Relaxed point defects in ZnGa2S4 (I-4)

Each is one defect in a periodic cell, named by the atoms that it adds and removes. Nearby atoms may have rearranged, and its site needn't be the most stable one. Unless it was free, the lattice is the bulk crystal's, which may come from another functional.

One S vacancy (Ga16S31Zn8, charge +2), relaxed in r2SCAN+rVV10:
55
Lattice="-10.5522 0 0 0 -10.5522 0 -5.2761 -5.2761 10.3449" pbc="T T T"
Ga -2.639 -7.989 0.046
Zn -10.485 -5.282 0.036
Zn -5.288 -5.241 0.028
Ga -2.674 -2.628 0.027
S -1.385 -6.581 1.341
S -1.362 -1.308 1.344
S -9.157 -9.268 1.357
S -3.902 -9.306 1.378
S -6.656 -6.578 1.351
S -9.101 -3.998 1.361
S -3.893 -3.976 1.387
S -6.658 -1.292 1.356
Ga -10.532 -7.919 2.528
Ga -10.548 -2.699 2.517
Ga -5.266 -7.918 2.553
Ga -5.286 -2.62 2.591
S -9.251 -11.785 3.77
S -3.942 -11.793 3.833
S -6.646 -9.29 3.804
S -11.964 -9.192 3.8
S -9.284 -6.494 3.801
S -3.959 -6.512 3.802
S -11.912 -4.008 3.801
S -6.624 -3.998 3.832
Ga -10.973 -10.855 4.811
Zn -7.621 -7.54 4.867
Ga -5.253 -10.496 5.168
Zn -2.703 -7.838 5.221
Ga -10.606 -5.246 5.192
Ga -5.25 -5.226 5.18
Zn -8.001 -2.674 5.153
Zn -2.68 -2.673 5.175
S -6.598 -11.853 6.452
S -11.803 -6.619 6.545
S -9.325 -3.937 6.547
S -11.797 -11.907 6.558
S -4.033 -9.193 6.556
S -6.499 -6.591 6.562
S -4.01 -3.931 6.568
Ga -13.21 -10.533 7.775
Ga -13.171 -5.278 7.783
Ga -7.939 -5.271 7.772
Ga -7.569 -10.843 8.146
S -11.816 -9.173 8.949
S -11.834 -14.432 8.984
S -6.582 -14.447 8.982
S -9.262 -11.955 9.015
S -14.533 -11.941 8.979
S -6.521 -9.117 9.003
S -14.52 -6.665 8.983
S -9.263 -6.705 8.952
Ga -13.183 -13.198 10.338
Ga -13.158 -7.907 10.32
Zn -15.812 -5.278 10.32
Zn -10.555 -5.302 10.313

One S vacancy (Ga16S31Zn8, charge -2), loosely relaxed in r2SCAN+rVV10:
55
Lattice="-10.5522 0 0 0 -10.5522 0 -5.2761 -5.2761 10.3449" pbc="T T T"
Zn -0.015 -10.546 0.028
Zn -10.483 -5.287 0.024
Ga -2.577 -2.651 0.023
S -3.966 -9.153 1.279
S -6.652 -6.569 1.329
S -1.362 -6.542 1.333
S -6.631 -1.298 1.331
S -9.194 -9.214 1.358
S -9.082 -4.009 1.386
S -3.904 -3.972 1.353
S -1.351 -1.319 1.406
Ga -10.621 -7.903 2.623
Ga -5.376 -7.939 2.648
Ga -10.501 -2.684 2.603
Ga -5.274 -2.644 2.593
S -12.08 -9.303 3.626
S -9.248 -11.847 3.804
S -3.915 -11.823 3.791
S -4.007 -6.523 3.805
S -11.851 -4.083 3.817
S -6.623 -3.981 3.842
S -6.681 -9.328 3.899
S -9.19 -6.783 4.021
Ga -10.457 -10.207 5.11
Zn -2.661 -7.931 5.088
Zn -13.103 -13.167 5.153
Zn -7.922 -13.115 5.202
Ga -5.285 -10.6 5.162
Ga -10.491 -5.331 5.175
Ga -5.338 -5.295 5.206
Zn -8.525 -8.719 5.549
S -11.75 -11.779 6.437
S -4.012 -9.224 6.5
S -11.84 -6.638 6.502
S -6.589 -6.641 6.49
S -9.285 -3.955 6.542
S -3.977 -3.943 6.488
S -6.509 -11.871 6.563
Ga -7.832 -10.079 7.519
Ga -13.159 -10.564 7.698
Ga -13.193 -5.286 7.741
Ga -7.868 -5.304 7.731
S -9.124 -11.727 8.866
S -11.854 -14.447 8.962
S -6.595 -14.449 9.011
S -14.501 -11.931 8.961
S -11.833 -9.171 8.953
S -9.214 -6.687 8.988
S -14.519 -6.641 9.009
S -6.403 -9.085 9.117
Ga -13.189 -13.188 10.333
Ga -7.948 -13.072 10.26
Zn -10.508 -10.573 10.286
Ga -13.167 -7.926 10.334
Zn -10.534 -5.283 10.301

One S vacancy (Ga16S31Zn8, charge +1, atomic moments summing to 0.5 μB), relaxed in r2SCAN+rVV10:
55
Lattice="-10.5522 0 0 0 -10.5522 0 -5.2761 -5.2761 10.3449" pbc="T T T"
Ga -2.645 -7.938 0.004
Zn -5.293 -5.263 0.022
S -9.194 -3.966 1.322
S -1.39 -1.298 1.336
S -9.172 -9.27 1.357
S -3.89 -9.291 1.361
S -6.664 -6.587 1.364
S -1.387 -6.601 1.358
S -3.894 -3.975 1.369
S -6.658 -1.311 1.354
Ga -10.554 -7.948 2.573
Ga -5.263 -7.931 2.554
Ga -10.558 -2.626 2.571
Ga -5.276 -2.636 2.591
S -9.177 -11.818 3.807
S -3.951 -11.784 3.819
S -6.653 -9.293 3.803
S -3.927 -6.56 3.809
S -9.273 -6.492 3.797
S -6.597 -4.051 3.806
S -11.905 -3.997 3.802
S -11.814 -9.297 3.928
Zn -7.651 -7.578 4.901
Zn -7.911 -2.692 5.138
Zn -2.632 -13.164 5.155
Ga -10.511 -10.644 5.223
Ga -5.282 -10.529 5.173
Zn -13.201 -7.915 5.203
Ga -5.218 -5.255 5.168
Ga -10.592 -5.238 5.187
S -6.584 -11.874 6.497
S -4.031 -9.22 6.546
S -11.81 -6.603 6.538
S -9.295 -3.937 6.529
S -3.991 -3.921 6.531
S -11.805 -11.913 6.585
S -6.492 -6.596 6.56
Ga -13.205 -10.555 7.781
Ga -7.959 -10.638 7.785
Ga -13.188 -5.274 7.778
Ga -7.933 -5.271 7.771
S -6.646 -9.176 8.929
S -9.272 -6.692 8.945
S -11.851 -14.446 8.998
S -6.582 -14.44 8.973
S -9.315 -11.968 9.005
S -14.551 -11.94 8.988
S -11.832 -9.173 8.966
S -14.539 -6.663 8.975
Ga -13.203 -13.194 10.342
Zn -5.311 -10.553 10.318
Ga -13.184 -7.911 10.323
Ga -7.94 -7.913 10.338
Zn -10.557 -5.304 10.323
Zn -5.28 -5.277 10.323

One S vacancy (Ga16S31Zn8, charge -1, atomic moments summing to 0.7 μB), loosely relaxed in r2SCAN+rVV10:
55
Lattice="-10.5522 0 0 0 -10.5522 0 -5.2761 -5.2761 10.3449" pbc="T T T"
Zn -0.018 -10.546 0.012
Ga -2.602 -2.648 0.014
S -9.186 -9.222 1.344
S -3.939 -9.159 1.286
S -6.667 -6.566 1.335
S -1.359 -6.553 1.332
S -6.629 -1.305 1.34
S -9.137 -3.981 1.367
S -3.894 -3.98 1.36
S -1.369 -1.305 1.389
Ga -10.592 -7.912 2.603
Ga -5.356 -7.927 2.618
Ga -5.273 -2.656 2.597
Ga -10.519 -2.639 2.611
S -11.958 -9.313 3.747
S -9.204 -11.809 3.812
S -3.913 -11.831 3.802
S -3.984 -6.542 3.804
S -11.846 -4.058 3.822
S -6.633 -4.007 3.836
S -6.656 -9.33 3.872
S -9.181 -6.766 4.006
Zn -2.646 -7.925 5.124
Zn -13.124 -13.181 5.174
Zn -7.908 -13.144 5.193
Ga -5.267 -10.593 5.157
Ga -10.381 -10.293 5.191
Ga -10.501 -5.318 5.178
Ga -5.344 -5.336 5.183
Zn -8.284 -8.479 5.506
S -11.737 -11.799 6.472
S -4.007 -9.229 6.505
S -6.63 -6.684 6.498
S -11.83 -6.622 6.516
S -9.283 -3.951 6.536
S -4.013 -3.971 6.49
S -6.537 -11.846 6.556
Ga -7.927 -10.199 7.504
Ga -13.152 -10.556 7.715
Ga -7.909 -5.313 7.749
Ga -13.201 -5.283 7.752
S -9.184 -11.755 8.868
S -6.598 -14.456 8.984
S -11.857 -14.441 8.96
S -14.511 -11.919 8.956
S -11.834 -9.161 8.963
S -6.501 -9.106 9.028
S -9.25 -6.694 8.988
S -14.533 -6.649 8.999
Ga -13.194 -13.179 10.321
Ga -7.934 -13.083 10.251
Zn -10.53 -10.559 10.311
Zn -15.803 -10.536 10.324
Ga -13.175 -7.916 10.335
Zn -10.543 -5.272 10.31

One Zn vacancy (Ga16S32Zn7, charge -2), relaxed in r2SCAN+rVV10:
55
Lattice="-10.5522 0 0 0 -10.5522 0 -5.2761 -5.2761 10.3449" pbc="T T T"
Zn -10.551 -5.279 0
Ga -2.596 -2.586 0.049
Ga -7.954 -7.97 0.055
S -9.204 -9.278 1.323
S -3.901 -9.235 1.35
S -6.643 -6.576 1.345
S -1.384 -6.586 1.346
S -9.165 -3.971 1.349
S -6.644 -1.316 1.338
S -1.346 -1.275 1.313
S -3.904 -3.976 1.351
Ga -10.495 -7.939 2.514
Ga -10.604 -2.608 2.508
Ga -5.277 -7.912 2.573
Ga -5.278 -2.641 2.572
S -9.226 -11.835 3.807
S -3.939 -11.816 3.818
S -11.874 -9.268 3.807
S -6.613 -9.294 3.816
S -9.222 -6.523 3.812
S -3.947 -6.54 3.83
S -11.877 -4.026 3.809
S -6.608 -4.013 3.831
Ga -10.546 -10.548 5.136
Ga -5.275 -10.554 5.169
Zn -13.165 -7.909 5.176
Zn -7.916 -7.893 5.153
Ga -10.552 -5.277 5.172
Ga -5.281 -5.282 5.195
Zn -13.177 -2.66 5.157
Zn -7.937 -2.645 5.181
S -11.814 -11.87 6.51
S -6.54 -11.886 6.529
S -9.278 -9.23 6.508
S -4.006 -9.223 6.523
S -11.809 -6.599 6.535
S -6.56 -6.602 6.535
S -9.29 -3.96 6.535
S -3.989 -3.959 6.522
Ga -13.185 -10.552 7.778
Ga -7.917 -10.556 7.778
Ga -13.227 -5.33 7.835
Ga -7.878 -5.229 7.841
S -6.532 -14.499 9.039
S -11.857 -14.435 8.987
S -14.512 -11.932 8.996
S -9.254 -11.933 8.994
S -11.85 -9.172 8.992
S -6.589 -9.176 8.994
S -9.253 -6.673 8.988
S -14.57 -6.612 9.035
Ga -7.854 -13.241 10.285
Zn -10.549 -10.55 10.335
Ga -13.249 -7.869 10.285
Zn -10.547 -5.272 10.325

One Zn vacancy (Ga16S32Zn7, charge -1, atomic moments summing to 0.7 μB), relaxed in r2SCAN+rVV10:
55
Lattice="-10.5522 0 0 0 -10.5522 0 -5.2761 -5.2761 10.3449" pbc="T T T"
Ga -7.936 -7.943 0.043
Ga -2.627 -2.609 0.02
S -9.201 -9.279 1.295
S -3.902 -9.237 1.349
S -1.392 -6.582 1.341
S -1.318 -1.271 1.255
S -6.642 -6.568 1.353
S -9.169 -3.982 1.36
S -3.896 -3.975 1.36
S -6.643 -1.309 1.354
Ga -10.522 -7.949 2.506
Ga -10.59 -2.613 2.523
Ga -5.273 -7.907 2.578
Ga -5.273 -2.638 2.586
S -9.227 -11.818 3.799
S -3.915 -11.81 3.815
S -11.883 -9.289 3.798
S -6.613 -9.288 3.817
S -9.238 -6.544 3.807
S -3.941 -6.53 3.821
S -11.889 -4.012 3.811
S -6.609 -4.013 3.827
Ga -10.549 -10.547 5.146
Ga -5.268 -10.543 5.166
Zn -13.163 -7.904 5.153
Zn -7.922 -7.893 5.159
Ga -10.556 -5.272 5.17
Ga -5.283 -5.284 5.188
Zn -13.185 -2.66 5.183
Zn -7.933 -2.635 5.163
S -11.808 -11.876 6.52
S -6.532 -11.888 6.522
S -9.283 -9.223 6.514
S -3.993 -9.208 6.525
S -11.826 -6.594 6.538
S -6.553 -6.607 6.536
S -9.278 -3.954 6.527
S -4.012 -3.959 6.539
Ga -13.18 -10.554 7.775
Ga -7.914 -10.553 7.763
Ga -13.225 -5.303 7.839
Ga -7.891 -5.249 7.826
S -11.85 -14.431 8.988
S -14.516 -11.93 8.993
S -9.252 -11.935 8.977
S -11.843 -9.169 8.991
S -6.584 -9.172 8.989
S -9.272 -6.673 8.981
S -6.539 -14.553 9.096
S -14.566 -6.625 9.072
Ga -7.876 -13.223 10.29
Zn -10.54 -10.555 10.338
Zn -5.277 -10.557 10.342
Ga -13.214 -7.901 10.325
Zn -10.55 -5.271 10.332

One Ga vacancy (Ga15S32Zn8, charge -3), relaxed in r2SCAN+rVV10:
55
Lattice="-10.5522 0 0 0 -10.5522 0 -5.2761 -5.2761 10.3449" pbc="T T T"
Zn -10.55 -10.549 0.045
Zn -0.004 -5.274 0.002
S -3.901 -9.231 1.34
S -6.635 -6.592 1.333
S -1.369 -6.57 1.349
S -9.18 -3.988 1.348
S -3.924 -3.968 1.333
S -6.646 -1.322 1.336
S -9.193 -9.212 1.374
S -1.356 -1.341 1.365
Ga -5.268 -7.912 2.605
Ga -5.285 -2.641 2.605
Ga -10.646 -7.959 2.696
Ga -10.464 -2.6 2.688
S -9.264 -11.76 3.832
S -3.942 -11.825 3.814
S -6.613 -9.275 3.815
S -9.212 -6.524 3.816
S -3.937 -6.531 3.826
S -11.898 -4.025 3.818
S -6.618 -4.016 3.83
S -11.837 -9.345 3.858
Zn -7.988 -13.08 5.085
Zn -13.122 -8.014 5.089
Zn -13.097 -13.12 5.241
Ga -5.277 -10.551 5.166
Zn -8.003 -7.973 5.243
Ga -10.553 -5.274 5.165
Ga -5.274 -5.272 5.165
S -11.781 -11.861 6.516
S -6.537 -11.877 6.522
S -9.327 -9.238 6.502
S -4.02 -9.221 6.519
S -11.83 -6.605 6.523
S -6.532 -6.601 6.518
S -9.272 -3.942 6.516
S -4.014 -3.943 6.512
Ga -13.158 -10.651 7.663
Ga -7.959 -10.45 7.661
Ga -13.191 -5.268 7.742
Ga -7.915 -5.276 7.743
S -6.579 -14.46 9.002
S -11.867 -14.448 9
S -14.557 -11.927 9
S -9.222 -11.914 8.968
S -11.893 -9.188 8.967
S -6.558 -9.174 8.999
S -14.524 -6.638 9.003
S -9.24 -6.648 9.002
Zn -10.553 -15.823 10.339
Ga -13.23 -13.184 10.339
Ga -7.906 -13.153 10.337
Zn -10.56 -10.555 10.283
Ga -13.201 -7.949 10.339
Ga -7.883 -7.921 10.341

One Ga vacancy (Ga15S32Zn8, charge -2, atomic moments summing to 0.7 μB), relaxed in r2SCAN+rVV10:
55
Lattice="-10.5522 0 0 0 -10.5522 0 -5.2761 -5.2761 10.3449" pbc="T T T"
Zn -10.553 -10.551 0.034
Zn -5.284 -10.55 0.001
Zn -0.011 -5.269 0.001
Ga -2.612 -2.643 0.004
S -3.895 -9.238 1.348
S -6.642 -6.587 1.337
S -1.372 -6.583 1.349
S -3.917 -3.968 1.344
S -9.192 -9.219 1.369
S -9.192 -3.966 1.357
S -6.663 -1.319 1.351
S -1.362 -1.324 1.374
Ga -5.274 -7.911 2.596
Ga -5.282 -2.64 2.604
Ga -10.618 -7.945 2.684
Ga -10.491 -2.593 2.693
S -3.943 -11.816 3.812
S -6.617 -9.28 3.811
S -9.207 -6.505 3.808
S -3.938 -6.533 3.819
S -11.9 -4.023 3.816
S -6.618 -4.021 3.826
S -9.256 -11.762 3.889
S -11.781 -9.335 3.922
Zn -7.956 -13.126 5.117
Zn -13.138 -7.99 5.093
Zn -13.129 -13.14 5.225
Ga -5.275 -10.546 5.165
Zn -7.979 -7.946 5.21
Ga -10.554 -5.271 5.167
Ga -5.275 -5.28 5.17
S -9.331 -9.265 6.434
S -11.779 -11.857 6.467
S -6.529 -11.881 6.524
S -4.016 -9.216 6.517
S -11.83 -6.601 6.521
S -6.537 -6.611 6.523
S -9.28 -3.944 6.527
S -4.019 -3.944 6.517
Ga -13.146 -10.627 7.657
Ga -7.959 -10.48 7.661
Ga -13.194 -5.268 7.75
Ga -7.919 -5.284 7.751
S -6.582 -14.463 8.997
S -11.863 -14.445 8.998
S -14.537 -11.911 8.994
S -9.235 -11.914 8.966
S -11.876 -9.184 8.965
S -6.58 -9.176 8.987
S -9.254 -6.667 8.996
S -14.528 -6.644 9
Ga -13.224 -13.181 10.338
Ga -7.912 -13.163 10.33
Zn -10.557 -10.552 10.3
Ga -13.199 -7.946 10.334

One interstitial S atom (Ga16S33Zn8, charge -2), relaxed in r2SCAN+rVV10:
57
Lattice="-10.5522 0 0 0 -10.5522 0 -5.2761 -5.2761 10.3449" pbc="T T T"
Ga -7.967 -7.897 0.004
Ga -2.576 -8.003 0.104
Zn -5.311 -5.231 0.061
S -1.611 -4.436 0.97
S -8.972 -3.928 1.286
S -4.284 -3.684 1.34
S -6.764 -1.088 1.336
S -1.369 -1.147 1.32
S -9.025 -9.366 1.374
S -3.961 -9.314 1.36
S -6.679 -6.6 1.361
S -1.215 -7.015 1.508
Ga -10.81 -2.918 2.302
Ga -5.294 -7.938 2.585
Ga -5.542 -2.491 2.632
Ga -10.476 -8.248 2.714
S -3.937 -6.514 3.75
S -9.37 -11.968 3.76
S -6.75 -3.986 3.836
S -4.016 -11.825 3.855
S -11.917 -9.477 3.93
S -6.625 -9.29 3.868
S -9.256 -6.644 3.866
S -11.925 -4.032 4.037
Zn -2.6 -7.901 5.097
Ga -5.29 -5.204 5.063
Zn -8.046 -13.173 5.177
Zn -2.678 -13.15 5.247
Ga -10.553 -10.733 5.211
Ga -5.298 -10.56 5.217
Ga -10.542 -5.323 5.229
Zn -7.931 -7.948 5.25
S -6.524 -6.516 6.431
S -6.584 -11.932 6.505
S -9.338 -9.318 6.508
S -3.935 -9.232 6.466
S -4.076 -3.936 6.528
S -11.834 -6.647 6.56
S -9.318 -3.964 6.595
S -11.807 -11.968 6.655
Ga -13.209 -5.255 7.722
Ga -13.167 -10.547 7.77
Ga -7.864 -10.522 7.771
Ga -7.882 -5.27 7.762
S -6.467 -8.894 8.345
S -14.519 -6.646 8.944
S -11.889 -14.424 8.967
S -6.551 -14.443 8.973
S -14.574 -11.887 8.978
S -11.832 -9.155 8.956
S -9.204 -6.671 8.96
S -9.128 -11.853 9.151
Zn -5.159 -10.126 9.973
Ga -7.723 -7.939 10.246
Zn -15.768 -15.796 10.332
Ga -13.109 -7.817 10.318
Zn -10.546 -5.296 10.275

One interstitial S atom (Ga16S33Zn8, charge -1, atomic moments summing to 0.7 μB), relaxed in r2SCAN+rVV10:
57
Lattice="-10.5522 0 0 0 -10.5522 0 -5.2761 -5.2761 10.3449" pbc="T T T"
Zn -5.288 -5.244 0.032
Ga -2.482 -2.823 0.015
Ga -2.7 -7.987 0.066
S -1.681 -4.984 0.619
S -9.143 -9.275 1.323
S -9.038 -3.915 1.284
S -1.341 -1.311 1.347
S -6.778 -1.137 1.342
S -4.013 -9.334 1.358
S -6.675 -6.587 1.354
S -4.181 -3.799 1.424
S -1.646 -7 1.799
Ga -10.512 -2.669 2.526
Ga -5.32 -7.941 2.599
Ga -5.493 -2.502 2.619
Ga -10.482 -8.085 2.693
S -9.2 -11.84 3.827
S -4.007 -11.786 3.819
S -9.209 -6.569 3.826
S -4.023 -6.526 3.838
S -11.861 -4.015 3.806
S -6.745 -3.962 3.835
S -11.86 -9.427 3.909
S -6.653 -9.286 3.879
Zn -2.615 -7.907 5.102
Ga -5.339 -5.189 5.12
Zn -2.648 -2.626 5.108
Ga -10.52 -10.648 5.238
Ga -5.299 -10.555 5.212
Ga -10.545 -5.278 5.163
Zn -7.964 -13.175 5.257
Zn -7.936 -7.912 5.252
S -3.935 -9.237 6.477
S -11.83 -6.599 6.506
S -6.567 -6.492 6.488
S -4.031 -3.901 6.485
S -11.793 -11.986 6.553
S -6.534 -11.905 6.572
S -9.301 -9.27 6.556
S -9.34 -3.951 6.579
Ga -13.122 -10.569 7.717
Ga -13.207 -5.235 7.709
Ga -7.837 -10.509 7.836
Ga -7.953 -5.282 7.815
S -6.435 -8.84 8.449
S -14.508 -11.906 8.941
S -14.524 -6.625 8.933
S -11.861 -14.436 8.96
S -6.599 -14.422 9.012
S -9.235 -11.909 9.035
S -11.828 -9.155 8.953
S -9.198 -6.714 9.045
Zn -15.584 -10.128 9.911
Ga -13.19 -13.174 10.325
Ga -13.128 -7.825 10.292
Zn -10.576 -5.334 10.284
Zn -5.283 -5.281 10.322

One interstitial Zn atom (Ga16S32Zn9, charge +2), loosely relaxed in r2SCAN+rVV10:
57
Lattice="-10.5522 0 0 0 -10.5522 0 -5.2761 -5.2761 10.3449" pbc="T T T"
S -1.289 -6.63 1.239
S -3.963 -3.903 1.239
S -9.149 -9.25 1.321
S -3.867 -9.252 1.326
S -6.66 -6.558 1.32
S -9.14 -3.972 1.328
S -6.657 -1.276 1.318
S -1.389 -1.28 1.322
Ga -5.322 -7.961 2.488
Zn -2.631 -5.265 2.542
Ga -10.489 -2.572 2.488
Ga -10.488 -7.965 2.611
Ga -5.325 -2.569 2.607
S -9.194 -11.792 3.777
S -3.922 -11.776 3.764
S -11.891 -9.306 3.773
S -6.62 -9.288 3.781
S -9.192 -6.508 3.768
S -6.618 -4.023 3.769
S -3.983 -6.598 3.857
S -11.826 -3.932 3.859
Ga -10.532 -10.545 5.141
Ga -5.272 -10.535 5.139
Zn -7.899 -7.9 5.14
Zn -7.907 -2.624 5.136
Zn -2.687 -13.098 5.201
Zn -13.125 -7.983 5.206
Ga -10.494 -5.329 5.198
Ga -5.318 -5.209 5.2
S -11.784 -11.875 6.51
S -6.513 -11.889 6.49
S -9.282 -9.199 6.491
S -4.027 -9.206 6.51
S -11.806 -6.613 6.518
S -6.524 -6.606 6.51
S -9.29 -3.92 6.497
S -4.005 -3.918 6.51
Ga -7.903 -10.55 7.694
Ga -13.187 -10.544 7.719
Ga -7.91 -5.26 7.722
Ga -13.184 -5.263 7.751
S -6.556 -14.433 8.936
S -14.526 -11.936 8.934
S -9.256 -11.921 8.928
S -6.561 -9.162 8.923
S -11.851 -9.143 8.926
S -9.257 -6.646 8.934
S -11.831 -14.43 8.95
S -14.535 -6.647 8.953
Ga -7.959 -13.228 10.236
Zn -10.621 -10.594 10.222
Zn -15.738 -10.475 10.23
Ga -7.848 -7.849 10.229
Ga -13.184 -13.185 10.294
Ga -13.178 -7.893 10.295
Zn -10.545 -5.27 10.303
Zn -5.263 -5.256 10.306

One interstitial Ga atom (Ga17S32Zn8, charge +3), relaxed in r2SCAN+rVV10:
57
Lattice="-10.5522 0 0 0 -10.5522 0 -5.2761 -5.2761 10.3449" pbc="T T T"
S -1.306 -6.611 1.246
S -3.95 -3.921 1.244
S -3.861 -9.276 1.331
S -9.162 -9.245 1.324
S -6.684 -6.551 1.327
S -9.124 -3.981 1.334
S -6.642 -1.288 1.319
S -1.401 -1.258 1.325
Ga -5.334 -7.973 2.438
Ga -10.482 -2.558 2.437
Ga -2.627 -5.267 2.544
Ga -10.465 -7.972 2.648
Ga -5.341 -2.555 2.65
S -9.219 -11.816 3.777
S -3.924 -11.759 3.765
S -11.887 -9.316 3.766
S -6.596 -9.265 3.78
S -9.175 -6.501 3.772
S -6.634 -4.028 3.768
S -3.975 -6.58 3.85
S -11.837 -3.95 3.851
Ga -10.536 -10.554 5.149
Zn -7.888 -7.901 5.148
Zn -7.92 -2.627 5.143
Zn -2.723 -13.075 5.218
Ga -5.274 -10.525 5.152
Zn -13.088 -8 5.217
Ga -10.477 -5.373 5.229
Ga -5.337 -5.159 5.23
S -11.786 -11.894 6.509
S -6.511 -11.899 6.486
S -9.291 -9.191 6.484
S -4.021 -9.186 6.505
S -11.8 -6.63 6.541
S -6.501 -6.607 6.51
S -9.307 -3.923 6.501
S -4.005 -3.904 6.533
Ga -13.182 -10.539 7.711
Ga -7.903 -10.547 7.668
Ga -7.907 -5.263 7.716
Ga -13.182 -5.265 7.759
S -6.567 -14.42 8.94
S -14.527 -11.931 8.929
S -9.259 -11.915 8.906
S -6.553 -9.166 8.904
S -11.841 -9.146 8.931
S -9.247 -6.659 8.936
S -11.836 -14.431 8.957
S -14.531 -6.647 8.959
Ga -8.009 -13.249 10.215
Zn -10.649 -10.632 10.206
Zn -15.708 -10.441 10.205
Ga -7.807 -7.836 10.21
Zn -5.265 -15.801 10.299
Ga -13.195 -13.185 10.292
Ga -13.172 -7.895 10.295
Zn -10.546 -5.28 10.293

One interstitial Ga atom (Ga17S32Zn8, charge +1), relaxed in r2SCAN+rVV10:
57
Lattice="-10.5522 0 0 0 -10.5522 0 -5.2761 -5.2761 10.3449" pbc="T T T"
Zn -5.293 -5.26 0.022
Ga -2.652 -2.633 0.017
S -1.237 -6.692 1.071
S -9.138 -9.283 1.315
S -3.926 -9.234 1.349
S -6.724 -6.559 1.33
S -9.177 -3.938 1.34
S -1.402 -1.243 1.333
S -3.883 -3.996 1.411
S -6.655 -1.298 1.352
Ga -5.443 -7.994 2.507
Ga -10.467 -2.477 2.507
Ga -10.489 -7.969 2.587
Ga -5.29 -2.625 2.602
Ga -1.946 -6.02 3.329
S -3.962 -11.759 3.792
S -9.141 -11.725 3.799
S -6.701 -9.364 3.799
S -11.891 -9.323 3.788
S -9.179 -6.513 3.778
S -6.671 -3.984 3.804
S -4.228 -6.687 3.946
S -11.749 -3.729 3.934
Zn -7.94 -13.155 5.191
Zn -2.715 -13.05 5.223
Ga -10.533 -10.547 5.161
Ga -5.306 -10.538 5.174
Zn -13.134 -7.97 5.236
Zn -7.912 -7.914 5.152
Ga -10.515 -5.307 5.199
Ga -5.415 -5.198 5.231
S -11.788 -11.864 6.54
S -9.314 -9.18 6.521
S -4.022 -9.224 6.542
S -9.287 -3.948 6.545
S -4.017 -3.934 6.5
S -6.548 -11.873 6.551
S -11.797 -6.607 6.59
S -6.562 -6.628 6.552
Ga -7.94 -10.522 7.745
Ga -13.158 -10.531 7.762
Ga -13.2 -5.262 7.766
Ga -7.956 -5.327 7.776
S -6.612 -14.468 8.936
S -14.529 -11.914 8.928
S -11.853 -14.422 8.959
S -9.311 -11.893 8.958
S -11.835 -9.146 8.993
S -6.61 -9.113 8.953
S -14.541 -6.653 8.966
S -9.299 -6.683 9.016
Ga -8.015 -13.242 10.221
Zn -5.203 -10.429 10.202
Ga -13.216 -13.178 10.29
Ga -13.18 -7.889 10.321
Zn -10.585 -5.27 10.325
Zn -5.287 -5.258 10.298

One interstitial Ga atom (Ga17S32Zn8, charge +2, atomic moments summing to 0.7 μB), relaxed in r2SCAN+rVV10:
57
Lattice="-10.5522 0 0 0 -10.5522 0 -5.2761 -5.2761 10.3449" pbc="T T T"
S -1.246 -6.704 1.158
S -9.142 -9.279 1.344
S -3.938 -3.936 1.326
S -3.898 -9.272 1.36
S -6.699 -6.582 1.36
S -9.145 -3.963 1.363
S -6.655 -1.298 1.359
S -1.38 -1.259 1.366
Ga -5.407 -8.03 2.518
Ga -10.434 -2.505 2.523
Ga -10.485 -7.982 2.623
Ga -2.526 -5.363 2.721
Ga -5.333 -2.591 2.666
S -3.946 -11.774 3.814
S -9.142 -11.736 3.819
S -6.683 -9.362 3.821
S -11.898 -9.308 3.793
S -9.21 -6.513 3.791
S -6.66 -4.021 3.818
S -4.144 -6.703 3.947
S -11.728 -3.775 3.973
Zn -7.929 -13.167 5.201
Ga -10.541 -10.546 5.172
Ga -5.296 -10.542 5.2
Zn -13.145 -7.995 5.226
Zn -7.924 -7.923 5.163
Ga -10.486 -5.313 5.232
Zn -2.724 -13.069 5.271
Ga -5.384 -5.22 5.251
S -9.312 -9.193 6.536
S -11.821 -6.609 6.518
S -4.026 -3.943 6.534
S -11.785 -11.872 6.553
S -6.529 -11.893 6.561
S -4.023 -9.217 6.556
S -6.547 -6.649 6.55
S -9.284 -3.943 6.56
Ga -7.923 -10.536 7.741
Ga -13.165 -10.537 7.768
Ga -13.192 -5.277 7.773
Ga -7.927 -5.316 7.766
S -6.581 -14.47 8.95
S -14.523 -11.936 8.947
S -11.844 -14.442 8.974
S -9.277 -11.919 8.966
S -6.572 -9.155 8.97
S -11.826 -9.15 8.986
S -14.533 -6.665 8.978
S -9.275 -6.686 8.994
Ga -7.999 -13.277 10.236
Zn -15.721 -10.461 10.24
Ga -13.205 -13.194 10.31
Zn -10.621 -10.614 10.306
Ga -13.172 -7.902 10.326
Ga -7.846 -7.858 10.303
Zn -10.563 -5.288 10.328
Zn -5.266 -5.263 10.316
